Relaxed structures from a DFT study of an O vacancy near the interface of amorphous HfO2 on amorphous InGa3Zn2O8

They can include metastable forms and reference structures, such as a clean host or a free molecule. Learned potentials proposed many of the starting structures, and made any amorphous part.

A periodic cell (Ga30Hf40In10O159Zn20, charge +1, net moment 1 μB), relaxed in r2SCAN:
259
Lattice="11 0 0 0 11 0 0 0 25.96" pbc="T T T"
O 6.306 8.396 0.001
Ga 0.873 4.849 0.177
O 0.613 1.299 0.346
Ga 1.82 9.341 0.548
O 4.522 5.737 0.721
O 4.302 10.97 0.66
O 0.541 8.041 0.819
O 10.274 5.832 0.937
O 3.46 8.45 0.908
Zn 4.775 1.873 0.976
In 9.722 2.427 1.061
O 7.702 9.955 1.331
Zn 7.281 0.837 1.724
O 1.829 5.509 1.664
O 7.176 5.848 1.705
Zn 7.078 7.963 1.78
In 9.789 9.806 1.824
O 1.04 10.352 1.932
Ga 1.39 1.272 2.102
O 6.237 2.602 2.119
Zn 5.713 4.553 2.068
Ga 4.513 9.761 2.099
O 3.148 2.001 2.153
O 0.58 3.008 2.339
Ga 0.505 6.767 2.268
O 9.025 7.774 2.337
In 3.469 6.767 2.431
O 9.344 0.858 2.463
Ga 8.889 5.615 2.518
O 8.933 3.721 2.562
Zn 2.595 3.821 2.632
O 5.245 8.065 2.858
O 5.766 0.048 2.999
O 1.703 7.849 3.158
O 4.213 4.874 3.322
O 3.347 10.143 3.484
Zn 7.574 2.842 3.6
O 10.574 5.796 3.55
Zn 4.033 0.999 3.687
Ga 1.504 9.657 3.726
Ga 0.103 4.042 3.827
O 10.302 9.632 3.992
O 1.173 0.742 4.062
O 8.161 6.04 4.291
In 10.083 0.779 4.497
O 1.843 4.244 4.499
In 9.049 7.94 4.486
Ga 6.728 10.636 4.491
Ga 5.457 7.848 4.715
O 7.092 8.872 4.717
O 3.484 6.895 4.822
O 8.013 0.957 4.928
O 10.224 2.933 5.006
O 6.574 3.543 5.036
Ga 3.398 5.037 5.053
O 3.679 1.964 5.252
Ga 7.194 5.154 5.529
O 1.616 9.312 5.595
O 5.878 6.4 5.73
O 5.869 0.231 6.014
In 1.906 1.247 6.013
Zn 5.069 2.887 6.131
Ga 2.772 8.021 6.07
O 4.579 8.641 6.369
O 9.707 7.91 6.464
O 10.842 0.329 6.577
O 3.969 4.516 6.725
Zn 10.996 9.321 6.657
Ga 7.465 1.133 6.755
Ga 10.431 3.388 6.766
Ga 4.743 10.338 7.128
O 10.458 5.171 7.153
O 1.075 2.718 7.29
O 7.856 5.162 7.288
O 3.039 0.009 7.396
O 9.09 2.257 7.511
O 6.341 2.386 7.544
Zn 5.632 7.126 7.452
Ga 9.056 6.596 7.579
O 2.093 7.36 7.655
O 8.3 10.735 7.773
Zn 0.826 5.951 8.123
Ga 9.91 0.595 8.215
O 7.398 7.594 8.24
Ga 3.758 4.69 8.556
O 5.786 10.27 8.629
In 7.875 3.607 8.729
O 0.37 9.767 8.658
Ga 7.463 9.376 8.811
Ga 2.176 10.319 8.878
Zn 1.609 2.6 9.044
O 4.578 6.406 8.952
Zn 5.445 1.66 9.106
O 3.742 2.942 9.083
O 10.15 6.872 9.2
Ga 2.833 7.361 9.415
O 2.221 5.46 9.499
O 3.459 9.119 9.497
O 1.872 0.763 9.934
O 9.581 3.841 9.987
Ga 10.708 8.644 10.025
O 9.808 0.945 10.059
O 7.004 2.34 10.096
O 8.918 9.201 10.138
In 6.475 6.576 10.226
Ga 9.709 5.59 10.503
O 6.463 8.757 10.501
Ga 4.888 9.88 10.546
O 4.72 0.696 10.552
O 1.349 7.819 10.581
O 1.33 3.13 10.844
Ga 8.19 1.323 10.976
Zn 0.432 0.416 11.128
In 3.328 2.076 11.132
O 8.098 5.82 11.341
Ga 1.924 4.894 11.412
O 3.62 4.123 11.634
O 0.066 5.317 11.704
Ga 7.882 9.234 11.688
O 0.053 9.587 11.817
O 5.247 6.589 11.902
In 10.493 3.079 12.039
O 7.499 10.997 12.109
O 4.555 9.404 12.299
O 8.487 2.309 12.509
Ga 1.17 8.08 12.474
Zn 7.856 4.295 12.581
Ga 4.86 4.989 12.602
O 2.123 6.362 12.791
O 3.057 1.114 12.919
O 0.191 1.238 12.894
Zn 5.73 8.08 13.11
O 7.689 8.221 13.138
O 6.15 3.879 13.264
O 10.65 7.46 13.422
Zn 10.373 10.442 13.435
O 1.183 3.716 13.453
Zn 3.496 10.293 13.541
O 9.503 4.385 13.706
Hf 0.207 5.552 13.866
O 2.175 8.694 13.986
Hf 7.382 1.008 14.066
Hf 1.839 1.996 14.195
O 4.219 5.282 14.348
Zn 9.033 7.699 14.456
O 8.824 10.798 14.598
Hf 3.168 6.966 14.657
O 4.965 7.924 14.883
O 5.708 1.914 14.98
O 0.242 10.472 15.135
O 6.166 10.518 15.197
O 8.551 2.222 15.306
Hf 5.295 3.854 15.272
O 1.623 5.768 15.317
O 3.012 10.921 15.349
O 3.172 2.902 15.498
O 10.031 5.953 15.617
O 7.056 4.964 15.708
Hf 8.931 4.204 15.809
O 0.693 1.87 15.86
Hf 9.944 0.832 16.073
O 8.065 8.001 16.054
Hf 1.567 9.449 16.149
Hf 4.721 0.59 16.29
Hf 6.197 8.767 16.342
O 2.729 7.706 16.56
O 10.993 8.1 16.787
O 10.954 4.034 16.952
Hf 0.632 6.175 17.047
Hf 1.882 2.985 17.199
O 5.269 4.01 17.26
O 4.718 9.773 17.416
O 9.913 10.401 17.521
O 5.5 7.202 17.573
O 6.041 1.163 17.718
O 8.426 4.279 17.741
Hf 9.092 8.489 17.787
O 3.513 1.774 17.863
O 9.583 1.851 17.855
Hf 6.771 5.556 17.887
O 2.076 10.153 17.88
O 2.152 4.848 17.986
O 7.329 9.573 18.016
Hf 3.683 8.062 18.404
O 1.063 1.809 18.671
O 8.209 6.816 18.667
Hf 5.279 2.772 18.895
Hf 10.098 3.64 18.87
O 10.753 5.747 18.874
O 1.699 7.539 19.01
Hf 10.175 0.465 19.231
Hf 2.703 0.484 19.347
Hf 6.574 0.005 19.355
O 6.154 4.676 19.565
O 3.87 6.4 19.628
O 10.124 8.4 19.565
O 6.988 2.075 19.855
Hf 1.808 5.637 19.91
O 4.681 0.93 20.016
O 3.47 9.428 19.989
O 8.482 10.808 20.149
O 8.892 4.505 20.249
O 0.827 10.741 20.188
O 0.756 3.929 20.32
Hf 9.462 6.471 20.439
O 9.894 2.092 20.457
O 4.153 3.43 20.456
Hf 0.916 8.743 20.531
O 6.227 9.792 21
O 2.383 1.583 21.15
Hf 4.748 5.315 21.209
Hf 7.627 3.309 21.305
O 0.411 6.763 21.27
O 8.083 7.68 21.323
Hf 0.588 2.322 21.522
O 2.682 5.605 21.738
Hf 4.419 9.051 21.846
Hf 8.185 9.618 21.848
Hf 4.21 2.011 22.045
O 5.322 7.19 21.994
O 10.324 9.447 21.965
O 6.634 4.906 22.058
O 2.325 8.435 22.076
O 6.225 2.152 22.51
O 9.14 5.692 22.452
O 4.23 10.957 22.521
O 4.236 3.98 22.919
O 8.699 2.827 22.953
Hf 7.266 6.678 22.953
O 0.481 3.486 23.129
Hf 1.662 6.771 23.072
O 0.46 0.939 23.218
O 7.264 8.703 23.514
O 8.727 10.764 23.51
Hf 10.723 10.161 23.775
Hf 9.657 4.388 23.889
O 3.184 1.707 24.033
O 0.377 8.205 23.975
O 4.296 8.912 24
Hf 7.107 2.197 24.404
O 3.12 6.362 24.4
O 0.334 5.789 24.499
O 5.815 5.971 24.471
Hf 3.938 10.845 24.555
O 6.079 0.303 24.671
Hf 1.275 2.183 24.659
O 8.514 6.522 24.722
Hf 4.149 4.486 24.808
O 1.927 10.275 24.945
O 8.057 3.895 25.111
Hf 7.524 9.976 25.162
O 5.431 3.001 25.404
Hf 10.213 7.351 25.387
Hf 4.66 7.459 25.351
O 10.69 3.492 25.522
O 2.343 3.817 25.486
O 9.63 9.405 25.522
Zn 7.214 5.466 25.807
O 8.206 1.242 25.877

A periodic cell (Ga30Hf40In10O159Zn20, charge +2), relaxed in r2SCAN:
259
Lattice="11 0 0 0 11 0 0 0 25.96" pbc="T T T"
O 6.3 8.399 0.011
Ga 0.88 4.842 0.177
O 0.625 1.294 0.348
Ga 1.823 9.346 0.549
O 4.536 5.731 0.728
O 4.299 10.964 0.668
O 10.297 5.84 0.94
O 0.48 8.105 0.875
O 3.455 8.442 0.907
Zn 4.796 1.863 0.981
In 9.742 2.413 1.063
O 7.732 9.937 1.335
Zn 7.311 0.822 1.727
O 1.844 5.516 1.658
O 7.189 5.831 1.728
Zn 7.08 7.957 1.777
In 9.818 9.77 1.822
O 1.087 10.364 1.952
Ga 1.419 1.272 2.096
O 6.258 2.6 2.136
Zn 5.716 4.541 2.051
Ga 4.518 9.756 2.1
O 3.174 2 2.166
O 0.614 3.009 2.331
Ga 0.529 6.771 2.273
In 3.492 6.755 2.422
O 9.001 7.742 2.372
O 9.379 0.836 2.456
Ga 8.904 5.625 2.538
O 8.982 3.725 2.58
Zn 2.604 3.82 2.631
O 5.255 8.056 2.856
O 5.787 0.042 2.985
O 1.742 7.842 3.163
O 4.226 4.858 3.329
O 3.389 10.134 3.523
Zn 7.59 2.869 3.594
O 10.599 5.804 3.554
Zn 4.064 1.004 3.693
Ga 1.544 9.654 3.728
Ga 0.103 4.039 3.805
O 10.313 9.607 4.003
O 1.2 0.736 4.074
O 8.22 5.994 4.367
In 10.105 0.762 4.482
O 1.843 4.241 4.513
In 9.041 7.931 4.505
Ga 6.742 10.624 4.475
Ga 5.463 7.831 4.71
O 7.088 8.861 4.736
O 3.526 6.881 4.833
O 8.038 0.929 4.917
O 10.257 2.916 4.995
O 6.644 3.513 5.098
Ga 3.406 5.017 5.051
O 3.707 1.989 5.255
Ga 7.218 5.137 5.593
O 1.613 9.28 5.595
O 5.921 6.403 5.745
O 5.872 0.245 5.99
In 1.926 1.277 6.002
Ga 2.788 8.012 6.056
Zn 5.1 2.885 6.151
O 4.587 8.638 6.385
O 9.651 7.922 6.51
O 10.871 0.32 6.573
Zn 10.986 9.312 6.628
Ga 7.478 1.128 6.725
Ga 10.471 3.376 6.744
O 4.001 4.535 6.736
Ga 4.743 10.356 7.103
O 10.415 5.16 7.159
O 1.114 2.746 7.295
O 3.035 0.01 7.379
O 7.784 5.172 7.427
Zn 5.589 7.125 7.442
O 9.132 2.22 7.468
O 6.386 2.382 7.565
Ga 9.025 6.596 7.613
O 2.127 7.334 7.648
O 8.303 10.724 7.754
Zn 0.822 5.957 8.067
Ga 9.93 0.553 8.199
O 7.326 7.596 8.328
Ga 3.741 4.681 8.557
O 5.771 10.331 8.615
In 7.998 3.526 8.725
O 0.364 9.757 8.65
Ga 7.436 9.42 8.806
Ga 2.17 10.322 8.856
O 4.646 6.361 8.997
Zn 5.476 1.663 9.115
Zn 1.583 2.595 9.065
O 3.763 2.943 9.09
O 10.134 6.864 9.199
Ga 2.814 7.367 9.422
O 2.221 5.478 9.484
O 3.461 9.119 9.495
O 1.879 0.762 9.929
O 9.741 3.758 9.9
O 9.798 0.903 10.041
Ga 10.695 8.646 10.024
O 7.03 2.389 10.122
O 8.899 9.182 10.125
In 6.429 6.772 10.25
Ga 9.72 5.508 10.42
O 6.446 8.877 10.521
O 4.749 0.742 10.588
O 1.338 7.825 10.575
Ga 4.846 9.933 10.576
O 1.355 3.145 10.865
O 7.914 5.485 10.88
Ga 8.207 1.323 10.976
Zn 0.439 0.409 11.122
In 3.339 2.115 11.145
Ga 1.911 4.924 11.406
O 3.623 4.175 11.606
O 0.021 5.329 11.686
Ga 7.906 9.278 11.697
O 0.026 9.586 11.805
O 5.265 6.619 11.921
O 7.499 0.018 12.125
In 10.515 3.074 12.063
O 4.524 9.415 12.312
O 8.528 2.313 12.491
Zn 7.811 4.23 12.495
Ga 1.151 8.088 12.474
Ga 4.851 5.015 12.607
O 2.091 6.363 12.774
O 3.065 1.141 12.922
O 0.206 1.221 12.885
O 7.701 8.115 13.032
Zn 5.728 8.125 13.139
O 6.123 3.878 13.244
O 10.624 7.476 13.412
Zn 10.371 10.449 13.441
O 1.123 3.713 13.478
O 9.412 4.466 13.649
Zn 3.473 10.31 13.559
Hf 0.169 5.567 13.86
O 2.158 8.7 13.976
Hf 7.357 0.997 14.094
Hf 1.836 1.99 14.215
O 4.205 5.304 14.341
Zn 9.016 7.709 14.457
O 8.81 10.788 14.6
Hf 3.148 6.984 14.662
O 4.952 7.944 14.887
O 5.692 1.927 14.992
O 0.23 10.475 15.137
O 6.159 10.527 15.188
O 8.546 2.226 15.291
Hf 5.267 3.864 15.276
O 1.597 5.79 15.301
O 2.983 10.95 15.35
O 3.152 2.927 15.496
O 10.013 5.946 15.609
O 7.023 4.976 15.697
Hf 8.889 4.218 15.786
O 0.683 1.864 15.871
O 8.051 8.024 16.037
Hf 9.933 0.834 16.08
Hf 1.54 9.45 16.17
Hf 4.702 0.6 16.307
Hf 6.182 8.777 16.362
O 2.72 7.719 16.557
O 10.977 8.094 16.785
O 10.945 4.036 16.949
Hf 0.617 6.164 17.049
Hf 1.865 2.989 17.211
O 5.249 4.012 17.258
O 4.698 9.787 17.409
O 9.914 10.402 17.524
O 5.486 7.212 17.573
O 6.036 1.167 17.719
O 8.407 4.284 17.719
Hf 9.083 8.491 17.789
O 3.504 1.771 17.858
O 9.569 1.852 17.854
Hf 6.755 5.565 17.888
O 2.058 10.155 17.89
O 2.141 4.858 17.981
O 7.319 9.58 18.016
Hf 3.665 8.065 18.415
O 1.054 1.809 18.678
O 8.196 6.822 18.657
Hf 5.273 2.778 18.898
Hf 10.078 3.645 18.865
O 10.736 5.75 18.873
O 1.686 7.542 19.011
Hf 10.169 0.47 19.236
Hf 6.571 0.014 19.364
Hf 2.698 0.485 19.358
O 6.134 4.688 19.558
O 3.858 6.407 19.631
O 10.112 8.402 19.565
O 6.983 2.082 19.858
Hf 1.797 5.64 19.916
O 4.678 0.934 20.017
O 3.469 9.436 19.988
O 8.869 4.511 20.238
O 0.817 10.745 20.2
O 8.479 10.809 20.154
O 0.743 3.931 20.312
Hf 9.454 6.471 20.442
O 9.882 2.1 20.456
O 4.147 3.429 20.457
Hf 0.901 8.745 20.539
O 6.223 9.792 20.999
O 2.381 1.584 21.153
Hf 4.745 5.314 21.21
Hf 7.633 3.301 21.317
O 0.403 6.76 21.273
O 8.074 7.675 21.325
Hf 0.583 2.323 21.519
O 2.677 5.599 21.738
Hf 4.417 9.049 21.849
Hf 8.177 9.614 21.851
Hf 4.212 2.011 22.048
O 5.317 7.186 22
O 10.32 9.428 21.974
O 6.633 4.902 22.054
O 2.325 8.431 22.069
O 6.228 2.15 22.518
O 9.136 5.684 22.456
O 4.233 10.956 22.523
O 4.24 3.979 22.92
O 8.708 2.816 22.959
Hf 7.262 6.672 22.957
O 0.488 3.483 23.127
Hf 1.668 6.768 23.075
O 0.457 0.937 23.218
O 7.252 8.701 23.514
O 8.722 10.763 23.507
Hf 10.722 10.157 23.776
Hf 9.665 4.38 23.888
O 3.192 1.707 24.034
O 0.406 8.208 23.997
O 4.293 8.91 24.001
Hf 7.114 2.195 24.412
O 3.123 6.354 24.406
O 0.339 5.786 24.498
O 5.821 5.968 24.479
Hf 3.945 10.846 24.558
O 6.084 0.302 24.686
Hf 1.282 2.176 24.656
O 8.516 6.541 24.73
Hf 4.155 4.478 24.81
O 1.933 10.282 24.949
O 8.059 3.904 25.105
Hf 7.529 9.966 25.161
Hf 4.661 7.457 25.346
O 5.439 2.999 25.417
Hf 10.221 7.345 25.386
O 10.696 3.488 25.524
O 2.349 3.811 25.489
O 9.625 9.399 25.505
Zn 7.227 5.473 25.818
O 8.215 1.247 25.888

A periodic cell (Ga30Hf40In10O159Zn20), relaxed in r2SCAN:
259
Lattice="11 0 0 0 11 0 0 0 25.96" pbc="T T T"
Ga 0.86 4.863 0.179
O 0.598 1.313 0.355
Ga 1.813 9.344 0.561
O 4.502 5.749 0.716
O 4.31 10.979 0.661
O 0.586 7.998 0.777
O 10.248 5.836 0.938
O 3.462 8.464 0.919
Zn 4.751 1.889 0.982
In 9.7 2.447 1.073
O 7.667 9.981 1.325
Zn 7.247 0.857 1.726
O 1.808 5.513 1.672
O 7.157 5.866 1.686
Zn 7.07 7.975 1.788
In 9.755 9.848 1.834
O 0.995 10.352 1.926
Ga 1.358 1.283 2.12
O 3.118 2.012 2.15
O 6.218 2.608 2.11
Zn 5.711 4.566 2.104
Ga 4.509 9.777 2.114
Ga 0.475 6.771 2.268
O 9.039 7.815 2.311
O 0.54 3.015 2.359
In 3.445 6.789 2.447
O 9.302 0.886 2.481
Ga 8.862 5.615 2.513
O 8.88 3.728 2.557
Zn 2.575 3.832 2.636
O 5.239 8.082 2.872
O 5.743 0.064 3.033
O 1.659 7.865 3.158
O 4.189 4.897 3.316
O 3.302 10.16 3.457
Zn 7.558 2.818 3.623
O 10.538 5.797 3.551
Zn 3.993 1.002 3.697
Ga 1.462 9.671 3.736
Ga 0.09 4.054 3.861
O 10.278 9.671 3.992
O 1.139 0.757 4.066
O 8.087 6.108 4.226
In 10.052 0.808 4.526
O 1.833 4.263 4.488
In 9.046 7.966 4.479
Ga 6.713 10.68 4.535
Ga 5.467 7.872 4.735
O 7.093 8.912 4.72
O 3.453 6.917 4.813
O 7.982 1.026 4.953
O 10.186 2.961 5.034
O 6.483 3.601 4.96
Ga 3.38 5.067 5.056
O 3.627 1.968 5.252
Ga 7.173 5.179 5.486
O 1.609 9.341 5.599
O 5.849 6.413 5.747
In 1.866 1.254 6.042
O 5.857 0.276 6.05
Zn 5.028 2.903 6.107
Ga 2.76 8.039 6.08
O 4.569 8.664 6.349
O 9.768 7.905 6.422
O 10.806 0.344 6.598
O 3.92 4.515 6.717
Zn 0.001 9.34 6.699
Ga 7.451 1.223 6.815
Ga 10.338 3.433 6.811
O 7.99 5.115 7.134
O 10.531 5.211 7.127
Ga 4.741 10.343 7.14
O 0.991 2.705 7.31
O 3.039 0.02 7.405
O 6.269 2.459 7.535
Ga 9.093 6.588 7.53
Zn 5.667 7.139 7.491
O 9.014 2.324 7.571
O 2.084 7.375 7.658
O 8.279 10.778 7.792
O 7.472 7.615 8.11
Ga 9.861 0.691 8.221
Zn 0.844 5.951 8.176
Ga 3.768 4.701 8.552
O 5.794 10.204 8.627
O 0.414 9.732 8.664
Ga 7.495 9.339 8.794
In 7.653 3.819 8.868
O 4.532 6.428 8.915
Ga 2.194 10.313 8.892
Zn 1.611 2.61 9.036
Zn 5.424 1.632 9.081
O 3.725 2.947 9.078
O 10.157 6.858 9.208
Ga 2.854 7.357 9.407
O 2.23 5.446 9.521
O 3.465 9.112 9.504
O 1.877 0.764 9.933
O 7.037 2.189 10.004
Ga 10.728 8.625 10.016
O 9.854 0.96 10.074
O 9.493 3.87 10.083
O 8.947 9.206 10.132
In 6.566 6.309 10.204
O 4.699 0.644 10.513
O 6.496 8.646 10.46
Ga 4.941 9.822 10.511
Ga 9.711 5.623 10.564
O 1.367 7.799 10.59
O 1.333 3.116 10.842
Ga 8.21 1.283 10.967
Zn 0.453 0.393 11.133
In 3.332 2.039 11.113
Ga 1.949 4.866 11.418
O 8.231 5.97 11.571
O 3.636 4.075 11.655
O 0.11 5.309 11.717
Ga 7.874 9.167 11.659
O 0.079 9.572 11.828
O 5.299 6.531 11.869
In 10.483 3.066 11.998
O 7.534 10.95 12.101
O 4.601 9.378 12.278
O 8.458 2.289 12.511
Ga 1.193 8.061 12.474
Zn 7.906 4.341 12.622
Ga 4.881 4.958 12.598
O 2.165 6.35 12.803
O 3.061 1.081 12.909
O 0.188 1.24 12.894
Zn 5.749 8.02 13.07
O 7.688 8.281 13.195
O 6.193 3.877 13.274
O 1.234 3.707 13.441
O 10.689 7.443 13.446
Zn 10.376 10.425 13.428
Zn 3.533 10.267 13.514
O 9.567 4.318 13.735
Hf 0.239 5.526 13.865
Hf 7.412 1.003 14.031
O 2.204 8.68 13.989
Hf 1.845 1.983 14.172
O 4.241 5.254 14.35
Zn 9.04 7.667 14.435
O 8.843 10.796 14.6
Hf 3.192 6.942 14.654
O 4.989 7.895 14.868
O 5.731 1.895 14.958
O 0.263 10.466 15.128
O 6.172 10.5 15.2
O 8.563 2.209 15.311
Hf 5.326 3.834 15.264
O 1.647 5.742 15.327
O 3.046 10.885 15.341
O 3.199 2.866 15.495
O 10.046 5.941 15.616
O 7.083 4.948 15.715
O 0.706 1.867 15.849
Hf 8.963 4.182 15.818
Hf 9.96 0.822 16.065
O 8.079 7.973 16.055
Hf 1.594 9.44 16.128
Hf 4.742 0.576 16.269
Hf 6.213 8.749 16.32
O 2.747 7.692 16.56
O 0.011 8.092 16.785
O 10.963 4.023 16.953
Hf 0.642 6.169 17.039
Hf 1.9 2.974 17.183
O 5.288 4 17.257
O 4.744 9.757 17.423
O 9.924 10.392 17.515
O 5.514 7.187 17.571
O 6.047 1.158 17.712
O 8.444 4.266 17.752
Hf 9.104 8.478 17.775
O 3.522 1.773 17.866
O 9.595 1.842 17.853
Hf 6.787 5.542 17.882
O 2.1 10.146 17.866
O 2.162 4.834 17.987
O 7.346 9.563 18.007
Hf 3.7 8.058 18.395
O 1.074 1.805 18.66
O 8.221 6.806 18.668
Hf 5.282 2.762 18.892
Hf 10.116 3.628 18.872
O 10.767 5.74 18.873
O 1.711 7.534 19.01
Hf 10.179 0.454 19.226
Hf 2.707 0.48 19.336
Hf 6.574 10.991 19.339
O 6.172 4.66 19.569
O 3.879 6.388 19.622
O 10.133 8.395 19.561
O 6.99 2.063 19.854
Hf 1.815 5.631 19.904
O 4.681 0.923 20.012
O 3.471 9.419 19.992
O 8.481 10.801 20.139
O 0.836 10.732 20.173
O 0.766 3.924 20.326
O 8.91 4.494 20.256
Hf 9.467 6.468 20.434
O 9.909 2.079 20.456
O 4.158 3.428 20.456
Hf 0.926 8.738 20.523
O 6.226 9.792 20.997
O 2.382 1.579 21.148
Hf 4.745 5.315 21.211
Hf 7.616 3.316 21.294
O 0.412 6.762 21.267
O 8.087 7.684 21.318
Hf 0.59 2.321 21.529
O 2.682 5.613 21.737
Hf 4.417 9.055 21.849
Hf 8.186 9.621 21.842
Hf 4.204 2.013 22.047
O 5.32 7.194 21.988
O 10.324 9.463 21.956
O 6.63 4.912 22.06
O 2.321 8.44 22.083
O 9.139 5.699 22.447
O 6.218 2.156 22.506
O 4.226 10.961 22.525
O 8.689 2.839 22.946
O 4.227 3.983 22.921
Hf 7.264 6.685 22.95
O 0.472 3.49 23.134
Hf 1.653 6.775 23.073
O 0.458 0.943 23.225
O 7.263 8.709 23.509
O 8.725 10.765 23.509
Hf 10.716 10.165 23.774
Hf 9.646 4.398 23.889
O 3.172 1.708 24.036
O 0.352 8.206 23.962
O 4.292 8.917 24.004
Hf 7.097 2.205 24.402
O 3.113 6.373 24.396
O 0.323 5.796 24.501
O 5.803 5.978 24.464
Hf 3.93 10.848 24.561
O 6.072 0.307 24.661
Hf 1.264 2.192 24.67
O 8.508 6.516 24.713
Hf 4.14 4.497 24.812
O 1.922 10.277 24.954
O 8.047 3.899 25.109
Hf 7.514 9.986 25.16
O 5.418 3.005 25.396
Hf 10.2 7.363 25.392
Hf 4.653 7.464 25.363
O 10.678 3.501 25.527
O 2.331 3.827 25.486
O 9.626 9.415 25.533
Zn 7.198 5.47 25.798
O 8.197 1.25 25.87
O 6.31 8.393 25.954
